Relaxed structures from a DFT study of interstitial H near the interface of HfO2 on Si(001)

They can include metastable forms and reference structures, such as a clean host or a free molecule. Learned potentials proposed many of the starting structures, and made any amorphous part.

A periodic cell (H5Hf39O90Si104, charge +1), relaxed in r2SCAN:
238
Lattice="10.8885 0 0 0 10.8885 0 -0.3885 -0.5417 31.6355" pbc="T T T"
O 1.309 9.343 0.153
O 1.181 4.14 0.265
Si 7.628 8.37 0.379
Si 0.146 10.48 0.4
Si 5.344 10.694 0.418
Si 2.397 3.068 0.532
Si 10.862 5.184 0.646
Si 7.431 3.173 0.72
Si 5.814 4.967 0.719
Si 2.374 8.213 0.673
Si 1.225 1.311 1.667
Si 9.31 9.473 1.682
Si 6.52 1.329 1.821
Si 9.29 4.019 1.908
Si 3.959 4.102 1.918
Si 6.681 6.788 1.888
Si 3.91 9.492 1.865
Si 1.127 6.743 1.959
Si 7.996 -0.024 3.091
Si 10.712 2.599 3.127
Si 2.537 0.011 3.159
Si 5.266 8.12 3.211
Si 10.611 8.147 3.185
Si 5.203 2.651 3.263
Si 2.572 5.439 3.258
Si 8.039 5.464 3.279
Si 9.336 1.301 4.518
Si 1.173 4.013 4.51
Si 1.139 9.521 4.499
Si 6.647 9.514 4.506
Si 3.858 1.312 4.608
Si 6.611 4.058 4.551
Si 3.894 6.804 4.602
Si 9.366 6.801 4.636
Si 5.273 -0.044 5.896
Si 10.679 -0.039 5.898
Si 2.506 2.693 5.929
Si 7.987 2.685 5.881
Si 5.25 5.415 5.924
Si 10.741 5.396 5.906
Si 2.499 8.167 5.895
Si 7.967 8.167 5.921
Si 9.348 4.049 7.241
Si 3.888 9.5 7.245
Si 1.14 1.331 7.261
Si 6.622 1.331 7.261
Si 3.88 4.059 7.282
Si 1.183 6.775 7.279
Si 6.61 6.794 7.261
Si 9.329 9.506 7.287
Si 2.527 -0.024 8.585
Si 7.97 -0.022 8.647
Si 5.256 2.694 8.621
Si 10.688 2.699 8.62
Si 7.989 5.427 8.578
Si 5.231 8.136 8.613
Si 10.689 8.132 8.629
Si 2.534 5.421 8.656
Si 6.639 4.083 9.943
Si 3.86 1.333 9.958
Si 9.339 1.353 9.991
Si 1.152 4.048 10.001
Si 3.908 6.78 10.005
Si 9.325 6.761 9.98
Si 1.183 9.509 9.954
Si 6.576 9.495 9.983
Si 5.206 -0.012 11.323
Si 10.732 -0.005 11.316
Si 7.994 2.755 11.321
Si 5.284 5.401 11.337
Si 7.927 8.098 11.32
Si 2.53 8.156 11.324
Si 2.513 2.672 11.351
Si 10.679 5.41 11.36
Si 6.564 1.424 12.598
Si 9.325 9.496 12.565
Si 3.922 4.02 12.666
Si 1.181 6.787 12.671
Si 3.838 9.532 12.713
Si 1.163 1.337 12.766
Si 9.338 4.066 12.771
Si 6.609 6.731 12.757
Si 7.968 0.048 13.795
Si 10.645 8.146 13.947
Si 2.567 5.37 13.991
Si 5.236 8.171 14.024
Si 5.227 2.675 14.094
Si 2.509 -0.02 14.16
Si -0.15 2.739 14.151
Si 7.985 5.399 14.18
Si 6.666 9.611 15.156
Si 9.226 1.321 15.286
Si 3.7 6.937 15.321
Si 9.435 6.775 15.428
Si 1.06 9.455 15.398
Si 3.937 1.29 15.537
Si 6.619 3.968 15.528
Si 1.29 4.105 15.505
H 4.609 6.212 16.438
Si 8.063 8.338 16.459
Si 10.286 -0.279 16.562
Si 1.904 7.669 16.637
Si 5.522 -0.01 16.749
Si 0.311 5.867 16.725
Si 7.68 2.271 16.778
Si 2.881 2.932 16.859
Si 5.327 4.94 17.236
O 9.14 9.49 17.198
O 6.607 1.118 17.315
O 6.917 7.647 17.348
O 4.029 3.979 17.538
O 10.582 0.414 18.022
H 8.353 2.853 17.965
H 2.329 8.053 17.999
O 4.976 9.903 17.956
O 2.303 2.284 18.228
O -0.001 5.404 18.235
O 5.84 5.612 18.589
Hf 5.993 8.024 19.106
Hf 9.249 10.225 19.326
O 7.744 8.968 19.42
Hf 1.009 1.387 19.477
O 1.677 10.276 19.537
O 3.926 7.861 19.579
Hf 3.677 9.995 19.713
O 10.583 2.821 19.788
O 8.099 0.889 19.888
O 4.347 1.046 19.942
O 8.607 6.131 19.872
Hf 10.138 4.839 19.992
O 6.002 2.991 20.057
Hf 3.976 3.148 20.299
O 10.137 8.728 20.306
O 2.511 4.541 20.506
Hf 6.872 4.928 20.512
O 5.511 9.695 20.601
O 8.538 3.759 20.702
O 10.501 0.363 20.792
Hf 6.269 0.866 20.793
O 6.547 7.104 20.771
O 2.113 1.965 21.074
O 4.844 5.039 21.1
Hf 3.351 6.6 21.166
Hf 8.421 7.84 21.199
Hf 9.226 1.984 21.414
Hf 0.873 9.564 21.491
O 0.37 5.272 21.557
O 1.541 7.633 21.592
O 2.963 10.053 21.637
O 7.638 9.894 21.89
O 7.319 1.917 22.206
O 4.081 2.853 22.296
Hf 1.672 3.805 22.315
O 4.44 7.664 22.339
O 9.159 6.337 22.436
O 6.929 4.917 22.547
O 5.25 0.429 22.648
O -0.204 2.819 22.569
Hf 3.203 0.836 22.777
O 10.197 8.728 22.849
Hf 5.721 9.102 22.783
O 3.05 5.429 22.956
Hf 0.181 6.759 23.023
O 1.096 -0.245 23.264
Hf 5.036 4.529 23.274
O 7.445 7.963 23.26
O 9.253 0.762 23.396
O 2.054 2.252 23.696
Hf 8.639 9.756 23.735
Hf 7.866 6.01 24.049
Hf 0.226 1.475 24.112
Hf 6.793 1.484 24.124
O 0.88 5.035 24.077
O 1.651 7.727 24.357
O 6.705 10.351 24.441
O 3.314 -0.268 24.511
O 6.004 3.246 24.453
O 5.751 6 24.534
O 4.993 8.594 24.766
O 9.955 6.657 24.856
Hf 2.634 5.996 24.979
O 3.687 4.246 25.113
O 8.569 4.421 25.233
Hf 1.669 9.567 25.298
O 5.137 1.323 25.599
O 0.273 2.861 25.556
O 8.892 9.617 25.718
O 0.741 0.396 25.808
O 8.02 1.513 25.77
Hf 10.539 4.803 25.792
O 7.674 7.051 25.861
Hf 4.79 10.268 25.925
Hf 5.697 7.259 26.12
Hf 4.411 2.992 26.426
O 3.68 6.846 26.502
O 1.432 5.668 26.57
Hf 9.432 7.771 26.596
O 0.371 8.704 26.752
O 3.063 9.49 26.808
Hf 7.82 3.288 26.865
O 5.963 4.193 26.913
O 6.244 9.198 27.065
Hf 8.031 -0.139 27.327
Hf 0.502 1.828 27.38
O 2.533 2.695 27.352
O 9.797 3.384 27.372
O 9.912 5.992 27.527
O 9.837 0.502 27.876
O 4.51 0.321 27.954
O 7.104 1.692 28.017
Hf 2.369 6.686 28.148
O 6.144 6.733 28.124
O 8.917 8.905 28.229
O 1.449 0.227 28.566
O 3.703 5.29 28.679
Hf -0.055 9.728 28.713
O 4.756 2.95 28.776
O 7.847 4.316 28.757
Hf 3.136 9.941 28.843
Hf 5.883 4.891 28.895
Hf 10.119 4.63 29.036
O 1.65 8.476 29.027
O 0.557 2.983 29.102
O 6.948 -0.447 29.207
Hf 2.533 3.627 29.163
O 1.228 5.378 29.199
O 4.369 8.413 29.227
Hf 6.358 8.478 29.194
Hf 5.655 1.165 29.291
O 7.485 7.344 30.491
O 10.199 10.262 30.523
O 4.409 -0.058 30.633
O 2.789 2.426 30.744
O 5.352 4.869 30.802
H 7.25 2.299 30.873
O 9.77 5.133 30.918
H 2.641 6.992 31.156
O 6.071 9.002 31.568

A periodic cell (H5Hf39O90Si104, charge -1), relaxed in r2SCAN:
238
Lattice="10.8885 0 0 0 10.8885 0 -0.3885 -0.5417 31.6355" pbc="T T T"
O 1.295 9.347 0.146
O 1.164 4.141 0.261
Si 7.615 8.374 0.387
Si 0.134 10.487 0.394
Si 5.329 10.695 0.417
Si 2.384 3.075 0.538
Si 10.848 5.19 0.643
Si 7.412 3.18 0.725
Si 5.799 4.977 0.721
Si 2.359 8.22 0.679
Si 1.208 1.318 1.67
Si 9.296 9.486 1.684
Si 6.498 1.335 1.822
Si 9.273 4.031 1.909
Si 3.942 4.115 1.922
Si 6.663 6.797 1.894
Si 3.892 9.504 1.869
Si 1.106 6.751 1.959
Si 7.977 -0.013 3.096
Si 10.693 2.61 3.131
Si 2.519 0.021 3.168
Si 5.247 8.133 3.218
Si 10.594 8.157 3.19
Si 5.184 2.66 3.267
Si 2.549 5.45 3.262
Si 8.021 5.473 3.286
Si 9.315 1.315 4.524
Si 1.15 4.026 4.518
Si 1.119 9.531 4.507
Si 6.628 9.528 4.515
Si 3.839 1.325 4.617
Si 6.59 4.069 4.557
Si 3.866 6.821 4.604
Si 9.346 6.813 4.645
Si 5.254 -0.03 5.91
Si 10.656 -0.026 5.903
Si 2.485 2.706 5.936
Si 7.967 2.699 5.891
Si 5.221 5.432 5.915
Si 10.721 5.411 5.919
Si 2.478 8.181 5.908
Si 7.948 8.18 5.93
Si 1.117 1.343 7.268
Si 6.603 1.347 7.277
Si 3.858 4.079 7.283
Si 9.326 4.062 7.254
Si 1.163 6.79 7.298
Si 6.578 6.806 7.256
Si 3.868 9.512 7.262
Si 9.309 9.521 7.299
Si 2.504 -0.007 8.598
Si 5.234 2.721 8.626
Si 10.672 2.711 8.634
Si 7.949 5.443 8.575
Si 5.216 8.146 8.626
Si 10.665 8.148 8.646
Si 7.952 -0.007 8.665
Si 2.517 5.435 8.672
Si 3.831 1.373 9.956
Si 9.323 1.369 10.012
Si 1.127 4.066 10.014
Si 6.619 4.098 9.962
Si 3.893 6.794 10.022
Si 9.265 6.782 9.971
Si 1.166 9.524 9.975
Si 6.553 9.515 9.998
Si 5.174 0.026 11.311
Si 10.719 0.014 11.34
Si 7.981 2.773 11.339
Si 10.627 5.439 11.331
Si 7.895 8.116 11.333
Si 2.517 8.171 11.336
Si 2.495 2.698 11.364
Si 5.27 5.412 11.362
Si 6.542 1.442 12.601
Si 1.162 6.766 12.633
Si 9.313 9.499 12.578
Si 3.909 4.019 12.695
Si 3.843 9.547 12.715
Si 1.162 1.362 12.793
Si 9.33 4.087 12.787
Si 6.598 6.748 12.787
Si 7.951 0.061 13.79
Si 2.527 5.411 13.939
Si 10.663 8.148 13.927
Si 5.189 8.18 14.021
Si 5.246 2.692 14.114
Si 2.511 -0.004 14.176
Si -0.133 2.778 14.181
Si 7.965 5.397 14.203
Si 6.656 9.6 15.145
Si 3.549 7.029 15.203
Si 9.197 1.363 15.272
Si 9.453 6.779 15.409
Si 1.042 9.475 15.391
Si 1.361 4.137 15.526
Si 3.952 1.312 15.562
Si 6.596 3.986 15.581
Si 8.084 8.346 16.428
Si 10.272 -0.239 16.516
Si 1.905 7.722 16.623
Si 5.544 -0.015 16.746
Si 0.349 5.904 16.706
H 4.634 6.208 16.66
Si 7.665 2.287 16.769
Si 2.971 2.988 16.916
O 9.137 9.518 17.188
O 6.626 1.106 17.338
Si 5.352 5.043 17.301
O 6.982 7.639 17.364
O 4.14 3.934 17.727
O 10.603 0.42 18.003
H 8.368 2.843 17.956
H 2.327 8.134 17.987
O 5.016 9.89 17.972
O 0.015 5.425 18.222
O 2.356 2.316 18.278
O 5.986 5.599 18.694
Hf 6.043 7.968 19.098
Hf 9.269 10.211 19.29
Hf 1.028 1.364 19.44
O 7.769 8.953 19.444
O 1.711 10.269 19.535
O 3.973 7.827 19.587
Hf 3.714 9.959 19.685
O 10.615 2.808 19.787
O 8.119 0.866 19.895
O 4.352 1.03 19.947
O 8.654 6.138 19.907
Hf 10.175 4.829 19.957
O 6.016 2.962 20.102
Hf 3.981 3.14 20.196
O 10.174 8.725 20.279
O 2.527 4.537 20.492
Hf 6.905 4.926 20.519
O 5.523 9.69 20.621
O 8.565 3.745 20.675
O 10.525 0.349 20.779
Hf 6.282 0.88 20.783
O 6.589 7.119 20.828
O 2.117 1.946 21.064
O 4.862 5.036 21.096
Hf 3.371 6.581 21.15
Hf 8.47 7.835 21.203
Hf 9.255 1.975 21.388
O 0.387 5.247 21.55
Hf 0.895 9.552 21.468
O 1.552 7.615 21.586
O 2.978 10.042 21.629
O 7.655 9.873 21.909
O 7.356 1.909 22.206
O 4.064 2.86 22.254
Hf 1.707 3.773 22.287
O 4.445 7.645 22.345
O 9.171 6.307 22.459
O 5.278 0.443 22.649
O -0.179 2.796 22.565
O 6.94 4.887 22.569
Hf 3.237 0.84 22.73
O 10.189 8.694 22.819
Hf 5.747 9.073 22.751
O 3.058 5.413 22.949
Hf 0.196 6.731 23.009
Hf 5.035 4.502 23.244
O 1.088 -0.292 23.275
O 7.464 7.946 23.292
O 9.27 0.745 23.407
O 2.078 2.221 23.689
Hf 8.654 9.739 23.731
Hf 7.868 5.992 24.048
Hf 0.247 1.454 24.097
Hf 6.81 1.466 24.109
O 0.893 5.017 24.077
O 5.983 3.213 24.446
O 1.66 7.709 24.352
O 6.712 10.339 24.443
O 3.332 -0.279 24.488
O 5.747 5.974 24.537
O 5.009 8.57 24.76
O 9.973 6.642 24.864
Hf 2.645 5.979 24.964
O 3.683 4.224 25.104
O 8.579 4.399 25.237
Hf 1.686 9.561 25.266
O 0.281 2.842 25.548
O 5.157 1.3 25.609
O 8.891 9.594 25.721
O 0.764 0.385 25.808
O 8.026 1.496 25.775
Hf 10.552 4.787 25.783
O 7.683 7.015 25.88
Hf 4.804 10.247 25.9
Hf 5.705 7.238 26.109
Hf 4.425 2.974 26.402
O 3.688 6.829 26.498
O 1.445 5.649 26.567
Hf 9.445 7.754 26.589
O 0.379 8.698 26.738
O 3.075 9.477 26.793
Hf 7.833 3.267 26.864
O 5.973 4.167 26.911
O 6.254 9.179 27.066
Hf 8.036 -0.16 27.323
O 2.548 2.673 27.345
Hf 0.513 1.812 27.367
O 9.809 3.366 27.371
O 9.93 5.976 27.53
O 4.524 0.302 27.949
O 9.847 0.484 27.864
O 7.121 1.675 28.028
Hf 2.38 6.668 28.138
O 6.144 6.712 28.126
O 8.932 8.887 28.23
O 1.459 0.213 28.564
O 3.714 5.271 28.67
Hf -0.048 9.712 28.704
O 4.764 2.931 28.785
O 7.857 4.301 28.755
Hf 3.142 9.926 28.82
Hf 5.891 4.87 28.893
Hf 10.136 4.614 29.031
O 1.654 8.458 29.015
O 0.571 2.965 29.094
O 6.955 -0.469 29.208
Hf 2.547 3.608 29.154
O 1.244 5.359 29.198
O 4.365 8.392 29.223
Hf 6.353 8.46 29.189
Hf 5.663 1.145 29.288
O 7.479 7.346 30.499
O 10.199 10.263 30.511
O 4.403 -0.068 30.622
O 2.783 2.428 30.752
O 5.354 4.872 30.799
H 7.229 2.307 30.876
O 9.768 5.133 30.904
H 2.628 6.997 31.164
O 6.055 9 31.57

A periodic cell (H5Hf39O90Si104, charge -1), relaxed in r2SCAN:
238
Lattice="10.8885 0 0 0 10.8885 0 -0.3885 -0.5417 31.6355" pbc="T T T"
O 1.346 9.358 0.154
O 1.197 4.155 0.274
Si 7.648 8.392 0.384
Si 0.169 10.481 0.391
Si 5.379 10.727 0.435
Si 2.41 3.079 0.541
Si 10.873 5.196 0.646
Si 7.456 3.186 0.737
Si 5.837 4.979 0.717
Si 2.407 8.227 0.687
Si 1.239 1.319 1.674
Si 9.338 9.484 1.695
Si 6.55 1.348 1.854
Si 9.312 4.035 1.927
Si 3.983 4.112 1.925
Si 6.702 6.802 1.893
Si 3.941 9.513 1.879
Si 1.148 6.755 1.964
Si 8.028 -0.011 3.117
Si 10.735 2.611 3.147
Si 2.558 0.025 3.175
Si 5.292 8.134 3.23
Si 10.64 8.161 3.204
Si 5.227 2.67 3.288
Si 2.595 5.451 3.271
Si 8.058 5.481 3.297
Si 9.366 1.313 4.549
Si 1.2 4.025 4.534
Si 1.166 9.535 4.525
Si 6.676 9.524 4.532
Si 3.881 1.326 4.63
Si 6.636 4.075 4.58
Si 3.919 6.816 4.627
Si 9.391 6.814 4.657
Si 5.299 -0.031 5.923
Si 10.709 -0.026 5.934
Si 8.014 2.7 5.915
Si 10.766 5.409 5.933
Si 2.527 8.182 5.926
Si 2.534 2.705 5.96
Si 5.278 5.429 5.96
Si 7.997 8.178 5.953
Si 1.172 1.343 7.302
Si 6.647 1.342 7.296
Si 3.909 4.067 7.322
Si 9.377 4.063 7.278
Si 1.208 6.788 7.311
Si 6.643 6.807 7.301
Si 3.919 9.514 7.284
Si 9.359 9.515 7.327
Si 2.559 -0.011 8.634
Si 8.023 5.441 8.628
Si 7.994 -0.014 8.686
Si 5.283 2.698 8.669
Si 10.721 2.716 8.662
Si 2.564 5.438 8.691
Si 5.265 8.149 8.656
Si 10.718 8.14 8.675
Si 3.891 1.34 10.025
Si 9.369 1.361 10.025
Si 1.188 4.071 10.044
Si 6.666 4.095 9.99
Si 3.94 6.791 10.05
Si 9.359 6.771 10.044
Si 1.221 9.511 10.003
Si 6.606 9.505 10.039
Si -0.125 0.003 11.35
Si 5.223 -0.026 11.4
Si 2.546 2.704 11.403
Si 8.026 2.762 11.359
Si 5.307 5.409 11.392
Si 10.737 5.434 11.428
Si 7.953 8.108 11.386
Si 2.572 8.161 11.386
Si 6.588 1.435 12.638
Si 9.383 9.493 12.614
Si 1.207 1.341 12.791
Si 3.941 4.051 12.751
Si 9.377 4.073 12.806
Si 6.614 6.746 12.825
Si 1.251 6.797 12.764
Si 3.866 9.511 12.819
Si 8.003 0.054 13.814
Si -0.133 8.211 14.019
Si 2.658 5.437 14.137
Si 2.482 -0.039 14.215
Si -0.118 2.726 14.177
Si 5.276 2.698 14.15
Si 8.002 5.386 14.206
Si 5.199 8.097 14.171
Si 6.694 9.598 15.153
Si 9.259 1.309 15.32
Si 9.485 6.787 15.388
Si 1.324 4.087 15.53
Si 3.95 1.286 15.555
Si 6.624 4.018 15.611
Si 1.232 9.35 15.553
Si 3.942 6.721 15.707
Si 8.135 8.347 16.424
Si 10.392 10.578 16.523
Si 5.557 -0.015 16.744
Si 0.277 5.823 16.721
Si 7.697 2.282 16.786
Si 2.939 2.95 16.901
Si 5.177 5.18 17.108
Si 2.124 7.243 17.126
O 9.201 9.485 17.191
O 6.635 1.109 17.331
O 7.002 7.651 17.325
O 4.107 3.949 17.595
O 10.604 0.427 18.006
H 8.381 2.826 17.986
O 5.019 9.888 17.967
H 2.592 6.139 18.122
H 1.998 8.325 18.129
O -0.209 5.264 18.162
O 2.374 2.337 18.32
O 5.773 5.742 18.54
Hf 5.99 7.999 19.02
Hf 9.238 10.225 19.274
Hf 0.984 1.387 19.442
O 7.722 8.982 19.407
O 3.94 7.899 19.585
O 1.668 10.301 19.553
Hf 3.672 9.98 19.683
O 10.561 2.814 19.817
O 8.08 0.879 19.88
O 4.314 1.049 19.933
O 8.558 6.151 19.861
O 5.96 3 20.03
Hf 10.076 4.832 19.972
Hf 3.921 3.151 20.149
O 10.117 8.736 20.279
Hf 6.809 4.957 20.422
O 2.463 4.528 20.482
O 8.474 3.758 20.646
O 5.483 9.734 20.62
O 10.478 0.361 20.778
Hf 6.238 0.896 20.76
O 6.51 7.145 20.757
O 4.797 5.056 21.024
O 2.07 1.945 21.07
Hf 3.318 6.597 21.087
Hf 8.388 7.848 21.163
Hf 9.204 1.99 21.374
O 0.342 5.267 21.534
Hf 0.852 9.571 21.462
O 1.507 7.635 21.559
O 2.947 10.056 21.63
O 7.608 9.887 21.891
O 7.302 1.935 22.178
O 4.033 2.877 22.215
Hf 1.657 3.791 22.267
O 4.395 7.645 22.307
O 9.128 6.33 22.414
O 6.879 4.941 22.481
O 5.241 0.47 22.642
O -0.236 2.815 22.565
Hf 3.202 0.868 22.713
Hf 5.683 9.083 22.719
O 10.155 8.717 22.824
O 3.023 5.427 22.913
Hf 0.152 6.752 22.981
Hf 4.998 4.52 23.192
O 1.051 -0.278 23.27
O 7.404 7.951 23.25
O 9.215 0.758 23.394
O 2.036 2.238 23.676
Hf 8.605 9.746 23.706
Hf 7.82 5.999 24.003
Hf 0.206 1.466 24.08
Hf 6.77 1.482 24.079
O 0.857 5.035 24.052
O 1.627 7.724 24.332
O 5.965 3.24 24.39
O 6.659 10.351 24.438
O 3.298 -0.259 24.478
O 5.71 5.98 24.506
O 4.959 8.574 24.739
O 9.93 6.65 24.832
Hf 2.612 5.988 24.925
O 3.646 4.231 25.074
O 8.539 4.41 25.203
Hf 1.657 9.576 25.241
O 0.244 2.851 25.534
O 5.121 1.332 25.586
O 8.857 9.607 25.699
O 0.729 0.394 25.796
O 7.986 1.51 25.757
Hf 10.509 4.797 25.754
O 7.643 7.026 25.842
Hf 4.79 10.265 25.867
Hf 5.666 7.245 26.085
Hf 4.376 2.993 26.386
O 1.404 5.649 26.531
O 3.653 6.819 26.48
Hf 9.405 7.763 26.558
O 0.346 8.701 26.723
Hf 7.792 3.283 26.836
O 3.059 9.474 26.771
O 5.931 4.182 26.887
O 6.228 9.191 27.041
Hf 8.006 -0.138 27.296
O 2.506 2.688 27.336
Hf 0.477 1.82 27.352
O 9.768 3.373 27.352
O 9.892 5.984 27.504
O 4.495 0.32 27.929
O 9.818 0.486 27.856
O 7.101 1.7 28.014
Hf 2.317 6.654 28.097
O 6.106 6.729 28.111
O 8.894 8.887 28.209
O 1.434 0.212 28.546
O 7.821 4.325 28.735
O 3.666 5.286 28.676
Hf -0.072 9.711 28.677
O 4.729 2.949 28.766
Hf 3.123 9.918 28.776
Hf 5.849 4.884 28.873
Hf 10.082 4.617 29.012
O 1.645 8.448 28.985
O 0.526 2.966 29.089
Hf 2.502 3.613 29.149
O 6.942 -0.445 29.178
O 1.192 5.357 29.173
Hf 6.378 8.478 29.168
Hf 5.632 1.161 29.267
O 4.401 8.469 29.267
O 7.497 7.366 30.493
O 10.214 10.23 30.509
O 4.457 -0.001 30.664
O 2.777 2.433 30.741
O 5.369 4.868 30.795
H 7.28 2.3 30.895
O 9.773 5.116 30.91
H 2.67 7.003 31.17
O 6.107 9.035 31.593

A periodic cell (H5Hf39O90Si104, net moment 1 μB), relaxed in r2SCAN:
238
Lattice="10.8885 0 0 0 10.8885 0 -0.3885 -0.5417 31.6355" pbc="T T T"
O 1.336 9.35 0.154
O 1.198 4.15 0.269
Si 7.644 8.381 0.379
Si 0.164 10.478 0.395
Si 5.366 10.71 0.424
Si 2.41 3.073 0.536
Si 10.873 5.189 0.646
Si 7.451 3.178 0.727
Si 5.833 4.972 0.717
Si 2.398 8.219 0.68
Si 1.239 1.314 1.668
Si 9.331 9.477 1.689
Si 6.542 1.337 1.836
Si 9.308 4.025 1.917
Si 3.979 4.106 1.922
Si 6.7 6.794 1.887
Si 3.933 9.5 1.872
Si 1.145 6.748 1.962
Si 8.019 -0.018 3.104
Si 10.732 2.602 3.136
Si 2.556 0.017 3.165
Si 5.288 8.125 3.22
Si 10.634 8.153 3.196
Si 5.223 2.659 3.276
Si 2.591 5.444 3.266
Si 8.056 5.471 3.286
Si 9.361 1.305 4.534
Si 1.195 4.015 4.521
Si 1.163 9.527 4.512
Si 6.671 9.516 4.519
Si 3.878 1.317 4.619
Si 6.633 4.066 4.566
Si 3.918 6.808 4.616
Si 9.386 6.804 4.646
Si 5.295 -0.041 5.909
Si 10.705 -0.034 5.917
Si 2.529 2.697 5.945
Si 8.011 2.692 5.897
Si 5.275 5.419 5.945
Si 10.761 5.398 5.919
Si 2.527 8.177 5.912
Si 7.992 8.169 5.937
Si 1.167 1.335 7.284
Si 6.645 1.333 7.274
Si 3.905 4.059 7.303
Si 9.371 4.053 7.264
Si 1.208 6.778 7.286
Si 6.638 6.799 7.285
Si 3.917 9.508 7.272
Si 9.357 9.506 7.306
Si 2.556 -0.014 8.618
Si 5.281 2.69 8.643
Si 10.716 2.705 8.645
Si 8.016 5.432 8.611
Si 5.262 8.14 8.642
Si 10.719 8.128 8.646
Si 7.993 -0.021 8.66
Si 2.559 5.431 8.669
Si 3.893 1.338 10.003
Si 9.363 1.348 10.005
Si 1.183 4.063 10.021
Si 6.654 4.085 9.968
Si 3.931 6.782 10.03
Si 9.363 6.763 10.013
Si 1.219 9.496 9.975
Si 6.611 9.501 10.014
Si -0.128 -0.02 11.319
Si 8.016 2.75 11.332
Si 5.23 -0.028 11.37
Si 2.555 2.715 11.382
Si 5.293 5.399 11.368
Si 10.725 5.42 11.402
Si 7.967 8.104 11.352
Si 2.566 8.156 11.367
Si 6.58 1.433 12.621
Si 9.378 9.491 12.607
Si 1.204 1.334 12.731
Si 1.245 6.777 12.733
Si 3.928 4.065 12.758
Si 9.361 4.061 12.776
Si 6.624 6.739 12.764
Si 3.888 9.496 12.785
Si 7.989 0.048 13.8
Si 10.714 8.138 13.997
Si -0.13 2.691 14.114
Si 5.269 2.698 14.137
Si 2.625 5.448 14.147
Si 5.246 8.09 14.119
Si 2.546 0.019 14.151
Si 7.964 5.37 14.162
Si 6.695 9.597 15.149
Si 9.236 1.328 15.287
Si 9.416 6.748 15.383
Si 1.137 9.503 15.413
Si 1.302 4.008 15.48
Si 3.975 1.295 15.574
Si 6.588 4.04 15.596
Si 3.965 6.776 15.658
Si 8.115 8.344 16.438
Si 10.321 -0.263 16.557
H 1.194 6.724 16.593
Si 0.144 5.637 16.663
Si 5.589 -0.008 16.76
Si 7.7 2.326 16.77
Si 2.54 8.279 16.77
Si 2.918 2.949 16.894
Si 5.146 5.217 17.109
O 9.195 9.481 17.195
O 6.663 1.137 17.306
O 6.983 7.651 17.336
O 4.017 4.038 17.548
O 10.579 0.444 18.022
H 8.404 2.865 17.96
O 5.117 9.924 18.021
H 1.959 7.95 18.092
O -0.142 5.265 18.195
O 2.357 2.329 18.3
O 5.738 5.752 18.541
Hf 5.984 8.008 19.045
Hf 9.236 10.227 19.31
O 7.729 8.976 19.416
Hf 0.992 1.399 19.468
O 1.664 10.3 19.543
O 3.913 7.885 19.57
Hf 3.672 9.996 19.688
O 10.558 2.819 19.819
O 8.081 0.888 19.886
O 4.323 1.056 19.938
O 8.561 6.143 19.854
O 5.967 3.011 20.028
Hf 10.079 4.836 20.005
Hf 3.937 3.162 20.212
O 10.12 8.734 20.302
Hf 6.816 4.954 20.448
O 2.478 4.553 20.485
O 5.478 9.717 20.635
O 8.484 3.763 20.681
O 10.482 0.365 20.789
Hf 6.242 0.88 20.774
O 6.514 7.134 20.762
O 2.081 1.966 21.076
O 4.809 5.058 21.057
Hf 3.333 6.614 21.135
Hf 8.386 7.848 21.179
Hf 9.205 1.989 21.398
O 0.353 5.277 21.55
Hf 0.858 9.575 21.477
O 1.52 7.642 21.578
O 2.947 10.066 21.623
O 7.62 9.897 21.889
O 7.297 1.929 22.187
O 4.046 2.877 22.244
Hf 1.662 3.808 22.29
O 4.41 7.665 22.333
O 9.14 6.338 22.416
O 6.894 4.942 22.5
O 5.238 0.462 22.649
O -0.228 2.826 22.569
Hf 3.196 0.859 22.742
O 10.178 8.732 22.848
Hf 5.697 9.105 22.752
O 3.033 5.434 22.934
Hf 0.162 6.764 23.003
Hf 5.013 4.529 23.227
O 1.074 -0.25 23.265
O 7.421 7.962 23.251
O 9.227 0.768 23.394
O 2.041 2.254 23.686
Hf 8.619 9.757 23.72
Hf 7.837 6.008 24.019
Hf 0.212 1.479 24.094
Hf 6.775 1.487 24.098
O 0.866 5.041 24.065
O 1.637 7.732 24.346
O 5.983 3.249 24.412
O 6.676 10.354 24.436
O 3.303 -0.258 24.493
O 5.727 5.994 24.517
O 9.936 6.658 24.841
O 4.969 8.588 24.757
Hf 2.62 5.996 24.952
O 3.664 4.243 25.093
O 8.55 4.42 25.214
Hf 1.661 9.578 25.269
O 0.256 2.862 25.546
O 5.125 1.334 25.593
O 8.87 9.618 25.707
O 0.73 0.4 25.801
O 7.997 1.515 25.762
Hf 10.52 4.805 25.771
O 7.655 7.043 25.846
Hf 4.786 10.272 25.897
Hf 5.678 7.256 26.101
Hf 4.387 2.997 26.407
O 1.414 5.664 26.55
O 3.664 6.835 26.493
Hf 9.413 7.772 26.574
O 0.354 8.707 26.736
Hf 7.802 3.29 26.847
O 3.058 9.489 26.79
O 5.943 4.192 26.897
O 6.235 9.2 27.052
Hf 8.015 -0.133 27.311
O 2.514 2.696 27.345
Hf 0.485 1.828 27.366
O 9.778 3.382 27.36
O 9.896 5.993 27.513
O 4.5 0.325 27.942
O 9.824 0.498 27.866
O 7.099 1.702 28.015
Hf 2.338 6.672 28.122
O 6.124 6.735 28.116
O 8.901 8.9 28.218
O 1.439 0.223 28.555
O 7.831 4.325 28.744
O 3.68 5.292 28.681
Hf -0.065 9.723 28.691
O 4.739 2.954 28.767
Hf 3.129 9.933 28.812
Hf 5.863 4.891 28.882
Hf 10.094 4.628 29.022
O 1.647 8.466 29.005
O 0.536 2.978 29.096
O 6.943 -0.44 29.192
Hf 2.512 3.624 29.157
O 1.205 5.371 29.185
O 4.388 8.447 29.247
Hf 6.371 8.482 29.179
Hf 5.641 1.168 29.279
O 7.497 7.358 30.489
O 10.21 10.241 30.516
O 4.432 -0.029 30.648
O 2.786 2.43 30.74
O 5.364 4.867 30.798
H 7.271 2.298 30.882
O 9.773 5.123 30.915
H 2.662 6.997 31.162
O 6.095 9.02 31.578
